Relaxed structures: In0.25Al0.4375Ga0.3125N/In0.1875Ga0.8125N on GaN(0001)

Each layer is strained to the substrate's lattice, and an alloy is one quasirandom cell.

A superlattice of the two layers (Al12Ga25In11N48), relaxed in r2SCAN:
96
Lattice="6.364 0 0 -3.182 5.5114 0 0 0 31.942" pbc="T T T"
N 0.048 3.819 0.63
N 4.65 0.822 0.683
N 1.73 0.864 0.664
N 3.145 3.651 0.898
In 0.003 1.839 1.328
Al 3.193 1.796 1.369
Ga -1.558 4.596 1.397
Al 1.571 4.604 1.404
N 3.224 1.823 3.269
N -1.573 4.555 3.349
N 1.577 4.6 3.323
N -0.032 1.843 3.448
Al 3.183 3.647 3.87
Ga 1.609 0.922 3.976
Al 4.764 0.924 3.974
Al 0.005 3.663 3.957
N 3.195 3.562 5.731
N -0.004 3.579 5.801
N 1.597 1.004 5.913
N 4.774 1.021 5.879
Ga 0.014 1.858 6.587
Ga 3.178 1.86 6.569
In 1.612 4.572 6.618
In -1.603 4.568 6.671
N 3.064 1.893 8.537
N 0.127 1.923 8.603
N 1.574 4.474 8.723
N -1.561 4.611 8.812
Al 1.613 0.95 9.279
In 4.763 0.952 9.341
Al 0.018 3.679 9.329
Ga 3.174 3.653 9.377
N 1.74 0.914 11.182
N 0.052 3.796 11.205
N 3.15 3.648 11.351
N 4.657 0.856 11.457
Ga -1.566 4.607 11.901
Al 3.176 1.84 11.989
In 0.045 1.857 12.001
Al 1.581 4.582 11.97
N 3.194 1.869 13.895
N -1.591 4.554 13.88
N 1.578 4.573 13.88
N -0.038 1.872 14.104
Al 4.746 0.894 14.508
Al 3.172 3.693 14.512
Ga 1.597 0.898 14.554
Al -0.004 3.709 14.561
N 4.754 0.809 16.359
N -0.011 3.78 16.44
N 3.177 3.784 16.425
N 1.586 0.815 16.451
Ga 1.572 4.607 17.146
In -0.028 1.838 17.234
In 3.188 1.842 17.235
Ga -1.587 4.597 17.173
N -1.506 4.644 19.143
N 1.494 4.651 19.127
N 3.179 1.734 19.343
N -0.008 1.831 19.383
Ga -0.003 3.702 19.91
Ga 1.592 0.89 19.965
Ga 4.762 0.889 19.973
In 3.172 3.712 19.967
N 1.589 0.897 21.93
N 4.768 0.896 21.935
N -0.002 3.681 21.888
N 3.178 3.67 22.077
Ga -0.003 1.838 22.558
Ga 3.178 1.813 22.614
Ga -1.576 4.585 22.618
Ga 1.569 4.584 22.622
N -0.002 1.845 24.525
N 3.179 1.833 24.57
N -1.582 4.582 24.555
N 1.577 4.581 24.557
Ga 1.579 0.906 25.183
Ga 4.781 0.906 25.18
Ga -0.003 3.673 25.222
Ga 3.18 3.685 25.203
N 1.57 0.823 27.096
N 4.792 0.824 27.092
N -0.002 3.756 27.169
N 3.182 3.782 27.166
Ga 1.581 4.608 27.848
In 3.182 1.83 27.91
Ga -1.583 4.606 27.854
In -0.002 1.832 28.001
N -1.509 4.647 29.832
N 1.51 4.651 29.82
N 3.187 1.752 30.019
N -0.001 1.834 30.149
Ga 0.006 3.733 30.61
Ga 1.626 0.884 30.663
Ga 4.742 0.878 30.674
In 3.177 3.716 30.698

A superlattice of the two layers (Al10Ga28In10N48), relaxed in r2SCAN:
96
Lattice="6.364 0 0 -3.182 5.5114 0 0 0 31.942" pbc="T T T"
N -0.034 1.846 0.632
N 3.221 1.829 0.665
N -1.576 4.557 0.693
N 1.584 4.6 0.726
Al 3.19 3.651 1.235
Ga 1.588 0.928 1.284
Al 4.781 0.934 1.293
Al 0 3.648 1.263
N -0.006 3.552 3.111
N 3.201 3.562 3.086
N 1.589 1.002 3.227
N 4.788 1.022 3.2
Ga 0.018 1.849 3.933
Ga 3.179 1.851 3.889
In 1.601 4.567 3.93
In -1.59 4.566 3.993
N 0.129 1.91 5.939
N 3.064 1.877 5.86
N 1.573 4.456 6.041
N -1.558 4.594 6.137
Al 1.618 0.932 6.604
In 4.762 0.932 6.658
Ga 3.174 3.64 6.701
Al 0.02 3.667 6.664
N 1.744 0.89 8.501
N 0.053 3.782 8.546
N 3.151 3.634 8.687
N 4.656 0.834 8.769
Ga -1.564 4.596 9.248
In 0.045 1.828 9.306
Al 3.177 1.814 9.303
Al 1.581 4.572 9.313
N 3.194 1.834 11.199
N -1.59 4.552 11.238
N 1.579 4.573 11.237
N -0.036 1.836 11.396
Al 3.172 3.644 11.82
Ga 1.598 0.915 11.909
Al 4.748 0.91 11.864
Al -0.003 3.659 11.872
N -0.009 3.57 13.72
N 3.174 3.554 13.69
N 1.58 1.011 13.843
N 4.759 1.008 13.758
Ga -0.023 1.843 14.501
Ga 3.182 1.826 14.495
In -1.602 4.573 14.573
In 1.584 4.588 14.556
N 3.178 1.734 16.467
N -0.013 1.846 16.539
N -1.512 4.642 16.676
N 1.496 4.644 16.664
Ga 1.589 0.943 17.25
Ga 4.759 0.94 17.259
Ga -0.007 3.663 17.308
In 3.171 3.633 17.358
N 1.59 0.948 19.241
N 4.76 0.947 19.246
N -0.005 3.681 19.268
N 3.175 3.685 19.452
Ga -0.006 1.852 19.926
Ga -1.578 4.622 19.943
Ga 1.566 4.621 19.947
Ga 3.174 1.835 19.983
N -0.005 1.859 21.886
N 3.177 1.851 21.931
N -1.586 4.61 21.889
N 1.576 4.609 21.891
Ga 1.578 0.923 22.54
Ga 4.776 0.923 22.54
Ga 3.178 3.71 22.548
Ga -0.006 3.7 22.555
N 1.574 0.833 24.449
N 4.783 0.833 24.449
N -0.004 3.776 24.506
N 3.179 3.792 24.522
Ga -1.582 4.618 25.209
Ga 1.576 4.618 25.206
In -0.003 1.85 25.326
In 3.179 1.839 25.278
N -1.501 4.658 27.192
N 1.497 4.658 27.186
N 3.181 1.743 27.394
N -0.001 1.842 27.462
Ga 1.6 0.896 28.029
Ga 4.762 0.894 28.024
Ga 0 3.717 27.974
In 3.178 3.722 28.026
N 1.594 0.897 29.99
N 4.773 0.893 29.981
N 0.005 3.688 29.958
N 3.179 3.675 30.146
Ga -0.002 1.834 30.612
Ga 3.187 1.806 30.661
Ga -1.571 4.592 30.692
Ga 1.573 4.599 30.707
